Relaxed structures from a DFT study of interstitial H at the perfect basal screw dislocation in AlN (P63mc)

They can include metastable forms and reference structures, such as a clean host or a free molecule. Learned potentials proposed many of the starting structures, and made any amorphous part.

The defect in the dipole's cell (Al288HN288, charge -1), relaxed in r2SCAN:
577
Lattice="16.2484 -14.9327 1.5532 16.1962 14.9327 -1.5536 0 0 12.4276" pbc="T T T"
N 22.729 7.167 -0.677
Al 10.134 7.75 -0.571
Al 20.936 7.763 -0.499
N 20.937 9.664 -0.461
N 20.939 4.696 -0.419
Al 11.943 5.277 -0.388
N 11.932 7.168 -0.425
N 17.323 7.18 -0.38
Al 15.528 7.768 -0.358
Al 11.93 10.238 -0.407
N 15.535 4.688 -0.298
Al 17.328 5.284 -0.325
N 15.529 9.663 -0.338
Al 17.322 10.255 -0.346
N 17.319 12.151 -0.263
N 11.927 2.187 -0.18
N 17.323 2.2 -0.186
Al 15.533 2.79 -0.169
Al 15.524 12.742 -0.216
Al 25.512 0.246 0.026
Al 17.363 0.301 0.009
Al 30.881 0.302 -0.019
N 15.57 -0.294 0.071
N 20.95 -0.31 0.081
Al 11.96 0.285 0.137
Al 15.568 -2.193 0.229
N 3.778 2.199 0.198
N 11.963 -2.802 0.34
Al 20.966 -2.209 0.334
N 10.202 -0.312 0.338
Al 22.706 0.304 0.272
Al 29.073 2.795 0.255
N 25.434 2.177 0.419
Al 10.178 -2.198 0.491
Al 7.441 2.786 0.524
N 10.163 -5.275 0.618
Al 22.75 -4.713 0.639
N 22.722 -2.842 0.625
N 7.439 4.68 0.586
Al 25.453 5.268 0.623
Al 6.535 -4.676 0.923
N 23.66 4.684 0.925
Al 23.644 7.761 0.854
N 26.391 -5.297 0.989
N 6.521 -2.775 0.959
Al 23.673 2.786 0.957
Al 9.226 5.264 0.961
N 9.215 7.157 0.962
Al 20.021 5.289 1.13
N 20.019 7.185 1.067
Al 12.833 7.763 1.139
Al 20.023 10.251 1.111
Al 4.73 -2.202 1.181
Al 26.403 -2.203 1.189
N 9.179 2.181 1.229
N 12.844 4.683 1.191
N 18.225 4.699 1.235
Al 14.635 5.28 1.242
N 14.629 7.175 1.195
Al 18.225 7.77 1.166
N 12.837 9.653 1.152
N 18.227 9.666 1.195
Al 14.625 10.253 1.22
N 28.19 -2.808 1.278
Al 6.482 0.321 1.314
N 19.991 2.203 1.274
Al 18.212 2.8 1.346
N 14.626 12.147 1.322
Al 18.223 12.739 1.297
N 4.721 -0.305 1.39
N 14.626 2.194 1.401
Al 12.838 2.789 1.359
N 26.437 -0.336 1.534
N 31.783 -0.294 1.511
Al 1.12 0.302 1.501
N 18.224 -0.294 1.599
Al 14.654 0.293 1.609
Al 19.998 0.309 1.563
Al 28.178 0.292 1.56
N 14.669 -12.73 1.721
Al 18.244 -12.136 1.723
N 12.875 -0.304 1.703
N 14.661 -2.789 1.802
Al 18.247 -2.194 1.786
N 28.161 2.198 1.795
Al 4.684 2.803 1.793
N 12.879 -10.239 1.949
N 18.257 -10.238 1.853
Al 14.667 -9.651 1.874
Al 20.048 -9.646 1.935
N 14.661 -7.754 1.918
Al 18.254 -7.164 1.927
N 18.251 -5.272 1.901
Al 14.661 -4.685 1.9
N 20.026 -2.794 1.879
Al 12.869 -2.201 1.862
N 23.687 -0.304 1.885
Al 9.224 0.268 1.886
N 6.439 2.173 1.947
N 20.047 -7.757 2.013
Al 12.863 -7.172 1.994
N 12.868 -5.277 1.993
Al 20.047 -4.686 1.969
Al 26.362 2.756 1.98
N 9.238 -2.781 2.091
N 26.372 4.67 2.137
Al 6.504 5.264 2.131
N 9.241 -7.76 2.176
Al 23.67 -7.183 2.246
N 23.677 -5.292 2.214
Al 9.249 -4.683 2.186
Al 23.653 -2.184 2.173
N 7.454 -5.266 2.45
N 22.724 7.178 2.427
Al 25.46 -4.684 2.52
Al 7.455 -2.193 2.501
Al 22.725 5.275 2.485
Al 10.129 7.765 2.533
N 22.643 2.206 2.595
N 10.155 4.675 2.558
Al 20.93 7.767 2.606
N 20.935 9.667 2.645
N 3.818 -2.785 2.734
N 25.431 -2.788 2.672
N 7.506 -0.299 2.716
N 20.919 4.718 2.685
Al 11.94 5.28 2.72
N 11.926 7.174 2.683
N 17.321 7.184 2.727
Al 15.527 7.77 2.749
Al 11.922 10.248 2.699
Al 10.152 2.79 2.772
Al 20.888 2.822 2.788
N 15.53 4.691 2.81
Al 17.322 5.289 2.782
N 15.529 9.664 2.769
Al 17.322 10.256 2.76
N 17.32 12.152 2.842
Al 29.078 -2.19 2.863
N 11.929 2.186 2.928
N 17.306 2.204 2.925
Al 15.52 2.794 2.94
Al 15.526 12.744 2.889
N 2.028 -0.296 3.024
Al 3.808 0.308 2.995
N 29.093 -0.299 3.085
Al 17.319 0.304 3.127
Al 30.868 0.301 3.087
N 15.541 -0.296 3.183
N 20.864 -0.299 3.16
Al 25.281 0.227 3.151
Al 11.962 0.285 3.245
Al 22.611 0.345 3.167
N 17.35 -12.733 3.257
Al 15.561 -12.139 3.287
N 17.34 -2.786 3.35
Al 15.553 -2.194 3.34
N 3.778 2.198 3.306
N 15.567 -10.241 3.414
Al 17.357 -9.648 3.415
Al 17.351 -4.681 3.443
N 11.965 -2.8 3.448
Al 20.929 -2.202 3.435
N 10.204 -0.312 3.445
Al 29.059 2.792 3.355
N 20.956 -10.235 3.489
Al 11.961 -9.661 3.524
N 17.353 -7.754 3.474
Al 15.558 -7.166 3.471
N 15.557 -5.272 3.458
N 20.951 -5.283 3.544
N 25.381 2.184 3.511
N 11.953 -7.758 3.555
Al 20.955 -7.174 3.583
Al 11.962 -4.693 3.552
Al 10.179 -2.197 3.598
Al 7.443 2.786 3.633
Al 10.157 -7.171 3.711
N 10.164 -5.27 3.725
Al 22.744 -4.681 3.728
N 22.699 -2.799 3.687
N 7.44 4.679 3.695
Al 25.446 5.266 3.72
N 22.748 -7.775 3.77
Al 6.534 -4.675 4.029
Al 23.638 2.803 4.041
N 23.649 4.702 4.021
Al 23.643 7.766 3.959
N 26.38 -5.273 4.087
N 6.521 -2.775 4.066
Al 9.226 5.269 4.066
N 9.213 7.165 4.065
Al 20.012 5.302 4.24
N 20.016 7.195 4.175
Al 12.832 7.769 4.244
Al 20.022 10.253 4.218
Al 4.731 -2.202 4.287
Al 26.387 -2.163 4.293
N 9.18 2.18 4.338
N 12.843 4.686 4.299
N 18.218 4.706 4.341
N 14.628 7.178 4.303
Al 18.222 7.774 4.274
N 12.836 9.659 4.253
N 18.226 9.669 4.302
Al 14.625 10.256 4.325
N 28.172 -2.795 4.383
Al 6.482 0.321 4.421
N 19.974 2.218 4.381
Al 14.633 5.283 4.351
N 14.627 12.151 4.425
Al 18.223 12.74 4.403
N 4.722 -0.305 4.497
N 14.624 2.196 4.515
Al 12.836 2.791 4.468
Al 18.198 2.809 4.456
N 23.684 -0.258 4.639
N 26.387 -0.301 4.639
N 31.781 -0.292 4.613
Al 1.119 0.303 4.606
N 18.197 -0.294 4.704
Al 14.649 0.295 4.727
Al 19.958 0.322 4.657
Al 28.144 0.3 4.658
N 14.658 -12.73 4.825
Al 18.245 -12.135 4.83
N 12.872 -0.304 4.815
N 14.658 -2.789 4.917
Al 18.235 -2.193 4.895
N 28.145 2.205 4.895
Al 4.685 2.805 4.9
N 18.258 -10.238 4.962
Al 14.663 -9.652 4.98
Al 20.048 -9.644 5.042
N 14.659 -7.755 5.027
Al 18.252 -7.164 5.035
N 18.247 -5.272 5.009
Al 14.659 -4.685 5.011
N 20.013 -2.794 4.987
Al 12.867 -2.2 4.973
Al 9.225 0.267 4.994
N 12.874 -10.242 5.053
N 20.045 -7.756 5.121
Al 12.861 -7.174 5.1
N 12.866 -5.278 5.1
Al 20.043 -4.685 5.076
N 6.439 2.173 5.055
Al 26.342 2.757 5.066
N 9.238 -2.777 5.198
Al 23.643 -2.14 5.232
N 26.366 4.674 5.233
Al 6.506 5.271 5.237
N 9.241 -7.758 5.278
Al 23.668 -7.173 5.346
N 23.673 -5.28 5.304
Al 9.249 -4.679 5.293
N 22.722 7.189 5.532
N 7.454 -5.262 5.556
Al 25.452 -4.659 5.62
Al 7.455 -2.193 5.608
Al 22.724 5.29 5.586
Al 10.129 7.772 5.632
N 22.652 2.238 5.653
N 10.155 4.677 5.664
Al 20.929 7.773 5.714
N 3.818 -2.783 5.84
N 25.419 -2.757 5.772
N 7.506 -0.298 5.823
N 20.92 4.726 5.788
Al 11.94 5.283 5.827
N 11.926 7.177 5.788
N 17.322 7.186 5.836
N 20.934 9.671 5.753
Al 11.927 10.254 5.8
Al 10.152 2.792 5.88
Al 20.891 2.833 5.885
N 15.532 4.692 5.918
Al 17.323 5.291 5.894
Al 15.527 7.772 5.856
N 15.53 9.666 5.874
Al 17.322 10.258 5.868
N 17.321 12.153 5.949
Al 29.082 -2.181 5.961
Al 22.62 0.359 6.002
N 11.928 2.187 6.037
N 17.311 2.205 6.04
Al 15.528 12.747 5.994
N 2.029 -0.294 6.129
Al 3.809 0.308 6.101
Al 15.524 2.795 6.051
N 20.879 -0.288 6.202
N 29.091 -0.288 6.175
Al 17.333 0.306 6.25
Al 30.869 0.305 6.186
N 15.551 -0.294 6.299
Al 25.313 0.255 6.311
N 17.348 -12.732 6.362
Al 15.558 -12.137 6.389
Al 11.961 0.286 6.356
N 3.778 2.199 6.412
N 15.567 -10.239 6.519
Al 17.357 -9.646 6.522
N 17.346 -2.78 6.468
Al 15.557 -2.193 6.453
Al 20.942 -2.191 6.523
Al 29.058 2.801 6.451
N 20.958 -10.231 6.596
Al 11.956 -9.66 6.626
N 17.355 -7.751 6.584
Al 15.559 -7.164 6.578
N 15.56 -5.269 6.567
Al 17.355 -4.676 6.554
N 11.964 -2.799 6.557
N 10.203 -0.311 6.555
N 25.397 2.204 6.626
N 11.952 -7.757 6.661
Al 20.955 -7.169 6.69
N 20.948 -5.281 6.65
Al 11.961 -4.692 6.66
Al 10.178 -2.198 6.707
Al 7.442 2.787 6.739
Al 10.157 -7.167 6.814
N 10.164 -5.267 6.831
Al 22.742 -4.681 6.819
N 22.699 -2.812 6.758
N 7.44 4.681 6.8
Al 25.449 5.283 6.816
N 22.75 -7.765 6.875
Al 6.534 -4.676 7.138
Al 23.649 2.824 7.109
N 23.658 4.719 7.113
Al 23.641 7.76 7.07
N 26.383 -5.264 7.179
N 6.521 -2.775 7.173
Al 9.224 5.272 7.169
N 9.213 7.168 7.165
N 20.019 7.195 7.284
Al 12.834 7.769 7.349
Al 20.023 10.251 7.328
Al 4.73 -2.202 7.394
Al 26.411 -2.147 7.389
N 23.664 -0.321 7.36
N 9.179 2.181 7.445
N 12.845 4.685 7.404
N 18.227 4.704 7.448
Al 20.02 5.302 7.351
N 14.629 7.178 7.409
Al 18.224 7.774 7.383
N 12.839 9.66 7.355
N 18.226 9.669 7.41
Al 14.628 10.257 7.431
N 28.185 -2.787 7.482
Al 6.482 0.321 7.528
N 20 2.216 7.482
Al 14.636 5.282 7.46
N 14.633 12.151 7.531
Al 18.223 12.74 7.511
N 4.721 -0.304 7.604
N 14.628 2.197 7.625
Al 12.839 2.791 7.576
Al 18.219 2.804 7.564
N 26.437 -0.278 7.746
N 31.784 -0.289 7.713
Al 1.122 0.304 7.71
N 18.26 -0.285 7.816
Al 14.656 0.296 7.839
Al 20.048 0.321 7.759
Al 28.186 0.318 7.759
N 14.656 -12.726 7.928
Al 18.245 -12.133 7.936
N 12.878 -0.303 7.925
N 14.661 -2.787 8.027
Al 18.263 -2.185 8.005
N 28.163 2.22 8.001
Al 4.685 2.805 8.006
N 18.26 -10.236 8.068
Al 14.663 -9.648 8.085
Al 20.05 -9.64 8.15
N 14.66 -7.752 8.133
Al 18.258 -7.157 8.142
N 18.261 -5.261 8.117
Al 14.661 -4.683 8.119
N 20.051 -2.766 8.103
Al 12.869 -2.2 8.082
Al 9.224 0.268 8.102
N 12.873 -10.234 8.155
N 20.05 -7.749 8.231
Al 12.862 -7.171 8.205
N 12.868 -5.275 8.206
Al 20.058 -4.664 8.184
N 6.439 2.173 8.161
Al 26.372 2.812 8.164
N 9.237 -2.781 8.307
Al 23.697 -2.123 8.27
N 26.373 4.708 8.33
Al 6.507 5.273 8.342
N 9.242 -7.747 8.381
N 23.678 -5.263 8.407
Al 9.248 -4.684 8.402
Al 23.67 -7.162 8.452
N 22.729 7.168 8.646
N 7.452 -5.265 8.666
Al 25.465 -4.656 8.716
Al 7.455 -2.194 8.715
N 22.7 2.29 8.703
Al 22.739 5.254 8.705
Al 10.134 7.76 8.733
N 10.154 4.68 8.769
Al 20.936 7.762 8.824
N 3.818 -2.784 8.949
N 25.449 -2.757 8.853
N 7.505 -0.298 8.93
Al 22.886 0.411 8.907
N 20.926 4.719 8.897
Al 11.942 5.28 8.933
N 11.93 7.172 8.894
N 17.325 7.182 8.943
N 20.936 9.664 8.861
Al 11.931 10.252 8.904
Al 10.151 2.794 8.985
Al 20.927 2.822 8.982
N 15.538 4.69 9.025
Al 17.331 5.286 9.002
Al 15.529 7.77 8.963
N 15.53 9.664 8.982
Al 17.323 10.256 8.976
Al 29.089 -2.178 9.068
N 11.927 2.188 9.143
N 17.327 2.204 9.146
N 17.321 12.152 9.057
Al 15.527 12.745 9.103
N 2.027 -0.294 9.236
Al 3.808 0.309 9.208
Al 15.536 2.792 9.158
N 21.069 -0.256 9.303
N 29.117 -0.285 9.277
Al 30.886 0.309 9.292
N 15.575 -0.291 9.404
Al 17.368 0.306 9.353
Al 25.487 0.362 9.37
N 17.348 -12.73 9.467
Al 15.558 -12.134 9.493
Al 11.96 0.286 9.462
N 3.778 2.199 9.518
N 15.567 -10.236 9.624
Al 17.357 -9.643 9.627
N 17.359 -2.775 9.571
Al 15.568 -2.191 9.558
Al 21.017 -2.156 9.631
Al 29.066 2.805 9.564
N 20.959 -10.232 9.702
Al 11.965 -9.647 9.732
N 17.357 -7.749 9.688
Al 15.562 -7.162 9.684
N 15.566 -5.267 9.673
Al 17.361 -4.671 9.659
N 11.963 -2.801 9.663
N 10.203 -0.312 9.661
N 25.49 2.276 9.747
N 11.957 -7.749 9.768
Al 20.966 -7.156 9.795
N 20.978 -5.258 9.754
Al 11.96 -4.695 9.767
Al 10.178 -2.199 9.814
Al 7.442 2.788 9.845
Al 10.155 -7.178 9.925
N 10.163 -5.273 9.941
Al 22.771 -4.64 9.926
N 22.796 -2.726 9.896
N 7.44 4.682 9.907
Al 25.446 5.244 9.939
N 22.755 -7.763 9.979
Al 6.534 -4.677 10.245
N 23.654 4.652 10.247
Al 23.645 7.756 10.175
N 26.392 -5.282 10.275
N 6.52 -2.775 10.281
Al 23.676 2.708 10.252
Al 9.225 5.273 10.277
N 9.216 7.172 10.275
N 20.022 7.185 10.393
Al 20.024 10.25 10.434
Al 4.73 -2.202 10.502
Al 26.403 -2.166 10.494
N 12.846 4.683 10.511
Al 20.03 5.288 10.459
N 14.629 7.176 10.516
Al 12.833 7.765 10.456
Al 18.228 7.769 10.489
N 12.835 9.656 10.465
N 18.227 9.666 10.517
Al 14.625 10.253 10.539
N 28.191 -2.791 10.584
Al 6.481 0.322 10.634
N 9.178 2.181 10.55
N 20.036 2.209 10.587
N 18.235 4.696 10.558
Al 14.637 5.28 10.564
N 14.629 12.147 10.64
Al 18.223 12.739 10.619
N 4.721 -0.304 10.711
H 23.913 -0.18 10.706
N 14.628 2.195 10.725
Al 12.84 2.79 10.68
Al 18.242 2.793 10.671
N 26.485 -0.29 10.828
N 31.785 -0.29 10.826
Al 1.123 0.304 10.82
N 18.311 -0.28 10.911
Al 14.659 0.295 10.936
Al 20.135 0.317 10.855
Al 28.222 0.312 10.867
N 14.664 -12.724 11.036
Al 18.245 -12.134 11.042
N 12.879 -0.304 11.027
N 14.662 -2.787 11.127
Al 18.285 -2.181 11.102
N 28.184 2.213 11.12
Al 4.684 2.806 11.112
N 18.259 -10.236 11.173
Al 14.666 -9.648 11.193
N 14.662 -7.751 11.239
Al 18.26 -7.158 11.246
N 18.267 -5.263 11.219
Al 14.662 -4.683 11.223
N 20.074 -2.77 11.188
Al 12.87 -2.202 11.185
Al 9.223 0.268 11.207
N 12.874 -10.231 11.264
Al 20.05 -9.641 11.252
N 20.052 -7.75 11.328
Al 12.864 -7.17 11.313
N 12.869 -5.275 11.314
Al 20.066 -4.669 11.284
N 6.439 2.174 11.267
Al 26.393 2.8 11.308
N 9.236 -2.781 11.413
Al 6.506 5.27 11.449
N 9.24 -7.771 11.495
N 23.681 -5.262 11.52
Al 9.248 -4.684 11.508
N 26.381 4.696 11.467
Al 23.669 -7.165 11.555
Al 23.732 -2.317 11.571
N 23.953 -0.504 11.711
N 7.454 -5.268 11.772
Al 25.497 -4.719 11.835
Al 7.455 -2.193 11.822
Al 22.741 5.259 11.804
N 22.699 2.131 11.946
N 10.154 4.679 11.876
N 25.516 -2.858 11.985
N 7.505 -0.298 12.037
N 3.818 -2.785 12.056
Al 10.151 2.792 12.091
Al 20.939 2.792 12.114
Al 29.081 -2.191 12.18
N 2.027 -0.295 12.345
Al 3.808 0.308 12.316
N 29.109 -0.298 12.402
N 17.35 -12.731 12.575
Al 15.56 -12.136 12.604
N 15.567 -10.238 12.733
Al 17.358 -9.646 12.733
N 17.36 -2.779 12.662
N 20.957 -10.23 12.808
Al 11.969 -9.651 12.846
N 17.357 -7.751 12.792
Al 15.562 -7.164 12.791
N 15.566 -5.269 12.777
Al 17.361 -4.676 12.761
N 11.957 -7.752 12.876
Al 20.954 -7.174 12.902
N 20.953 -5.285 12.865
Al 11.96 -4.696 12.873
Al 10.156 -7.18 13.03
N 22.753 -7.764 13.085
